Relaxed structures from a DFT study of these cases:
- trimethylamine adsorbed on bare TiN(100)
- the reaction NMe3 → C3H8N* + H* (by C-H scission, with the H going to the surface's N; NMe3 = trimethylamine) on bare TiN(100)
- the reaction NMe3 → C3H8N* + H* (by C-H scission, on the surface's metal atoms; NMe3 = trimethylamine) on bare TiN(100)

They can include metastable forms and reference structures, such as a clean host or a free molecule. Learned potentials proposed many of the starting structures, and made any amorphous part.

A slab (C3H9N53Ti52), relaxed in r2SCAN+rVV10 with the first 52 atoms held:
117
Lattice="10.77 0 0 0 10.77 0 0 0 25" pbc="T T F"
N 0 0 6
Ti 2.071 0.414 6
N 4.142 0.828 6
Ti 6.214 1.243 6
N 8.285 1.657 6
Ti 10.356 2.071 6
N 1.657 2.485 6
Ti 3.728 2.9 6
N 5.799 3.314 6
Ti 7.87 3.728 6
N 9.942 4.142 6
Ti 1.243 4.557 6
N 3.314 4.971 6
Ti 5.385 5.385 6
N 7.456 5.799 6
Ti 9.527 6.214 6
N 0.828 6.628 6
Ti 2.9 7.042 6
N 4.971 7.456 6
Ti 7.042 7.87 6
N 9.113 8.285 6
Ti 0.414 8.699 6
N 2.485 9.113 6
Ti 4.557 9.527 6
N 6.628 9.942 6
Ti 8.699 10.356 6
Ti 0 0 8.112
N 2.071 0.414 8.112
Ti 4.142 0.828 8.112
N 6.214 1.243 8.112
Ti 8.285 1.657 8.112
N 10.356 2.071 8.112
Ti 1.657 2.485 8.112
N 3.728 2.9 8.112
Ti 5.799 3.314 8.112
N 7.87 3.728 8.112
Ti 9.942 4.142 8.112
N 1.243 4.557 8.112
Ti 3.314 4.971 8.112
N 5.385 5.385 8.112
Ti 7.456 5.799 8.112
N 9.527 6.214 8.112
Ti 0.828 6.628 8.112
N 2.9 7.042 8.112
Ti 4.971 7.456 8.112
N 7.042 7.87 8.112
Ti 9.113 8.285 8.112
N 0.414 8.699 8.112
Ti 2.485 9.113 8.112
N 4.557 9.527 8.112
Ti 6.628 9.942 8.112
N 8.699 10.356 8.112
Ti 2.072 0.415 10.225
N 4.143 0.828 10.24
Ti 6.214 1.244 10.226
N 8.285 1.655 10.241
Ti 10.355 2.068 10.223
N 1.656 2.486 10.24
Ti 3.728 2.9 10.226
N 5.8 3.315 10.24
Ti 7.87 3.733 10.226
N 9.941 4.145 10.241
Ti 1.243 4.557 10.228
N 3.314 4.971 10.24
Ti 5.385 5.386 10.228
N 7.457 5.8 10.238
Ti 9.525 6.23 10.237
N 0.827 6.627 10.237
Ti 2.895 7.042 10.225
N 4.973 7.457 10.241
Ti 7.06 7.873 10.237
Ti 0.397 8.694 10.237
N 2.483 9.113 10.24
Ti 4.56 9.527 10.222
N 6.63 9.941 10.241
Ti 8.702 10.338 10.237
N 0 10.768 10.241
N 9.113 8.284 10.252
Ti 0.001 0.004 12.232
Ti 4.142 0.829 12.235
Ti 8.284 1.662 12.233
Ti 1.658 2.486 12.236
Ti 5.799 3.313 12.236
Ti 9.942 4.138 12.232
Ti 3.315 4.971 12.236
Ti 7.451 5.795 12.231
Ti 0.835 6.627 12.231
Ti 4.965 7.457 12.232
Ti 2.49 9.116 12.231
Ti 6.625 9.946 12.232
Ti 9.115 8.274 12.342
N 2.073 0.416 12.393
N 6.213 1.243 12.396
N 10.356 2.071 12.395
N 3.728 2.9 12.393
N 7.87 3.727 12.396
N 1.244 4.555 12.396
N 5.383 5.386 12.396
N 9.53 6.201 12.38
N 2.9 7.043 12.396
N 7.032 7.871 12.383
N 0.424 8.704 12.383
N 4.556 9.529 12.393
N 8.697 10.364 12.384
H 8.321 6.187 14.839
H 10.637 6.629 14.832
N 9.153 8.113 14.785
H 7.141 7.518 14.926
H 0.473 8.302 14.918
H 7.934 9.804 15.07
H 9.668 10.133 15.067
C 10.459 7.624 15.25
C 8.122 7.178 15.256
C 8.904 9.426 15.393
H 10.478 7.546 16.347
H 8.137 7.101 16.353
H 8.919 9.357 16.491

A slab (C3H9N53Ti52), relaxed in r2SCAN+rVV10 with the first 52 atoms held:
117
Lattice="10.77 0 0 0 10.77 0 0 0 25" pbc="T T F"
N 0 0 6
Ti 2.071 0.414 6
N 4.142 0.828 6
Ti 6.214 1.243 6
N 8.285 1.657 6
Ti 10.356 2.071 6
N 1.657 2.485 6
Ti 3.728 2.9 6
N 5.799 3.314 6
Ti 7.87 3.728 6
N 9.942 4.142 6
Ti 1.243 4.557 6
N 3.314 4.971 6
Ti 5.385 5.385 6
N 7.456 5.799 6
Ti 9.527 6.214 6
N 0.828 6.628 6
Ti 2.9 7.042 6
N 4.971 7.456 6
Ti 7.042 7.87 6
N 9.113 8.285 6
Ti 0.414 8.699 6
N 2.485 9.113 6
Ti 4.557 9.527 6
N 6.628 9.942 6
Ti 8.699 10.356 6
Ti 0 0 8.112
N 2.071 0.414 8.112
Ti 4.142 0.828 8.112
N 6.214 1.243 8.112
Ti 8.285 1.657 8.112
N 10.356 2.071 8.112
Ti 1.657 2.485 8.112
N 3.728 2.9 8.112
Ti 5.799 3.314 8.112
N 7.87 3.728 8.112
Ti 9.942 4.142 8.112
N 1.243 4.557 8.112
Ti 3.314 4.971 8.112
N 5.385 5.385 8.112
Ti 7.456 5.799 8.112
N 9.527 6.214 8.112
Ti 0.828 6.628 8.112
N 2.9 7.042 8.112
Ti 4.971 7.456 8.112
N 7.042 7.87 8.112
Ti 9.113 8.285 8.112
N 0.414 8.699 8.112
Ti 2.485 9.113 8.112
N 4.557 9.527 8.112
Ti 6.628 9.942 8.112
N 8.699 10.356 8.112
Ti 2.072 0.414 10.225
N 4.143 0.828 10.24
Ti 6.214 1.244 10.226
N 8.286 1.655 10.241
Ti 10.355 2.068 10.223
N 1.657 2.485 10.24
Ti 3.728 2.9 10.226
N 5.8 3.315 10.24
Ti 7.87 3.733 10.225
N 9.941 4.145 10.24
Ti 1.244 4.556 10.226
N 3.315 4.971 10.24
Ti 5.386 5.386 10.229
N 7.456 5.8 10.237
Ti 9.523 6.23 10.237
N 0.826 6.627 10.239
Ti 2.896 7.042 10.223
N 4.974 7.457 10.241
Ti 7.059 7.872 10.237
Ti 0.397 8.695 10.237
N 2.483 9.113 10.241
Ti 4.56 9.528 10.224
N 6.629 9.941 10.239
Ti 8.702 10.338 10.237
N 0 10.768 10.242
N 9.113 8.284 10.252
Ti 0.003 0.003 12.232
Ti 4.141 0.828 12.235
Ti 8.285 1.663 12.233
Ti 1.658 2.486 12.235
Ti 5.799 3.312 12.236
Ti 9.945 4.138 12.231
Ti 3.316 4.971 12.236
Ti 7.452 5.792 12.231
Ti 0.835 6.628 12.231
Ti 4.965 7.458 12.231
Ti 2.489 9.114 12.232
Ti 6.625 9.948 12.231
Ti 9.107 8.275 12.342
N 2.072 0.415 12.394
N 6.214 1.244 12.396
N 10.357 2.071 12.394
N 3.729 2.9 12.393
N 7.871 3.727 12.396
N 1.245 4.554 12.393
N 5.384 5.385 12.396
N 9.533 6.202 12.382
N 2.9 7.042 12.396
N 7.03 7.871 12.381
N 0.423 8.701 12.384
N 4.555 9.529 12.394
N 8.697 10.365 12.383
H 8.716 6.058 14.826
H 7.222 7.035 14.822
N 9.009 8.138 14.785
H 0.066 7.118 14.974
H 0.192 8.883 15.036
H 7.34 9.4 14.962
H 8.906 10.226 15.029
C 8.239 6.961 15.212
C 10.362 8.029 15.346
C 8.364 9.334 15.34
H 8.195 6.9 16.309
H 10.325 7.98 16.444
H 8.327 9.284 16.438
